Relaxed structures: Zn0.3125Cd0.6875Te/InSb on InSb(110)

Each layer is strained to the substrate's lattice, and an alloy is one quasirandom cell.

Bulk Zn0.3125Cd0.6875Te, strained in its (110) plane (11 Cd, 16 Te and 5 Zn atoms), relaxed in r2SCAN+rVV10:
32
Lattice="9.2306 0 0 0 13.054 0 0 0 8.8713" pbc="T T T"
Te 2.297 4.783 1.007
Te 6.924 4.917 1.116
Cd 0.043 6.496 1.123
Cd 4.565 6.513 1.125
Te 6.919 11.661 1.096
Zn 0.034 13.038 1.105
Zn 4.581 13.044 1.107
Te 2.31 11.545 1.203
Te 4.621 1.555 3.237
Te 0.005 1.468 3.328
Cd 2.288 3.151 3.314
Cd 6.954 3.155 3.313
Te 0.115 8.289 3.313
Te 4.49 8.321 3.326
Cd 6.934 9.849 3.294
Zn 2.282 9.876 3.305
Te 6.923 4.891 5.538
Cd 0.046 6.495 5.524
Cd 4.571 6.505 5.526
Te 2.201 11.454 5.454
Zn 0.036 13.034 5.548
Te 2.309 4.759 5.643
Te 7.033 11.566 5.551
Cd 4.581 13.015 5.563
Te 0.112 1.527 7.761
Zn 2.284 3.14 7.774
Cd 6.946 3.137 7.777
Te 0.004 8.208 7.767
Te 4.617 8.239 7.76
Cd 2.295 9.863 7.792
Cd 6.942 9.859 7.791
Te 4.504 1.618 7.86

A superlattice of the two layers (22 Cd, 32 In, 32 Sb, 32 Te and 10 Zn atoms), relaxed in r2SCAN:
128
Lattice="9.2306 0 0 0 13.054 0 0 0 36.2038" pbc="T T T"
Cd 0.02 6.547 1.031
Zn 4.59 12.986 1.012
Te 2.307 4.849 1.121
Te 6.923 4.89 1.107
Cd 4.593 6.564 1.075
Te 6.923 11.549 1.051
Zn 0.026 12.993 1.068
Te 2.307 11.465 1.159
Te 4.619 1.458 3.192
Te 0.002 1.381 3.327
Cd 2.291 3.057 3.321
Cd 6.948 3.064 3.274
Te 0.112 8.228 3.32
Zn 2.279 9.808 3.295
Cd 6.938 9.777 3.294
Te 4.494 8.274 3.353
Te 2.198 11.4 5.433
Te 6.919 4.816 5.494
Cd 0.045 6.42 5.517
Cd 4.567 6.43 5.526
Te 7.029 11.513 5.536
Cd 4.577 12.961 5.55
Te 2.307 4.685 5.642
Zn 0.033 12.978 5.555
Cd 6.943 3.084 7.75
Te 0.109 1.475 7.758
Te 4.5 1.565 7.849
Zn 2.282 3.088 7.785
Te 9.23 8.14 7.758
Te 4.614 8.172 7.756
Cd 2.291 9.795 7.766
Cd 6.938 9.796 7.772
Te 2.293 4.732 9.883
Te 6.917 11.602 9.95
Te 6.918 4.857 9.965
Cd 0.033 6.444 10
Cd 4.563 6.46 10.001
Te 2.308 11.488 10.044
Zn 0.031 12.978 9.961
Zn 4.58 12.993 9.965
Te 4.618 1.479 12.108
Te 0.001 1.401 12.179
Cd 2.288 3.08 12.175
Cd 6.947 3.085 12.155
Te 0.111 8.249 12.185
Te 4.489 8.282 12.195
Zn 2.28 9.835 12.151
Cd 6.931 9.81 12.159
Te 2.197 11.374 14.322
Te 6.922 4.852 14.354
Cd 0.045 6.434 14.375
Cd 4.569 6.443 14.368
Cd 4.58 12.93 14.436
Zn 0.034 12.963 14.392
Te 2.309 4.723 14.48
Te 7.035 11.485 14.45
Te 0.111 1.582 16.515
Te 4.51 1.676 16.647
Te 4.615 8.136 16.645
Zn 2.281 3.207 16.692
Cd 6.957 3.21 16.676
Te 0.002 8.099 16.67
Cd 2.289 9.793 16.685
Cd 6.944 9.788 16.723
Sb 2.298 4.813 18.788
Sb 6.927 4.893 18.893
Sb 2.311 11.466 18.9
Sb 6.92 11.504 18.899
In 0.017 0.031 18.966
In 4.598 0.038 19.011
In 0.022 6.465 19.015
In 4.589 6.462 18.974
Sb 0.002 1.726 21.22
In 2.309 3.358 21.203
In 6.923 3.355 21.242
Sb 0.006 8.231 21.213
Sb 4.61 8.216 21.194
In 2.312 9.87 21.217
In 6.919 9.869 21.192
Sb 4.615 1.728 21.257
In 4.62 0.055 23.532
In 9.229 0.056 23.507
Sb 2.308 4.973 23.519
In 0.001 6.606 23.527
In 4.618 6.604 23.519
Sb 2.31 11.483 23.534
Sb 6.924 11.472 23.521
Sb 6.926 4.972 23.552
Sb 0.002 1.683 25.826
Sb 4.618 1.689 25.836
In 2.308 3.32 25.817
In 6.927 3.319 25.843
Sb 0.003 8.235 25.831
Sb 4.617 8.234 25.827
In 2.31 9.864 25.845
In 6.926 9.861 25.836
In 4.616 0.065 28.149
Sb 2.31 4.956 28.123
Sb 6.926 4.962 28.14
In 0.005 6.587 28.12
In 4.616 6.588 28.122
Sb 6.926 11.49 28.14
In 0.005 0.067 28.152
Sb 2.31 11.484 28.158
Sb 4.617 1.719 30.439
In 2.308 3.346 30.444
Sb 0.003 8.199 30.435
Sb 4.618 8.199 30.441
In 6.927 9.834 30.429
Sb 0.004 1.711 30.456
In 6.928 3.343 30.452
In 2.309 9.835 30.456
In 4.618 0.096 32.745
Sb 2.31 11.522 32.725
Sb 6.925 11.522 32.692
In 0.002 0.097 32.778
Sb 6.926 4.937 32.786
Sb 2.309 4.95 32.775
In 4.622 6.593 32.771
In 9.229 6.594 32.763
In 6.922 9.842 34.94
In 2.31 3.187 34.987
In 6.923 3.18 35.008
Sb -0.001 8.238 35.043
In 2.312 9.835 34.975
Sb 4.62 8.23 35.061
Sb 0.009 1.563 35.193
Sb 4.609 1.559 35.15
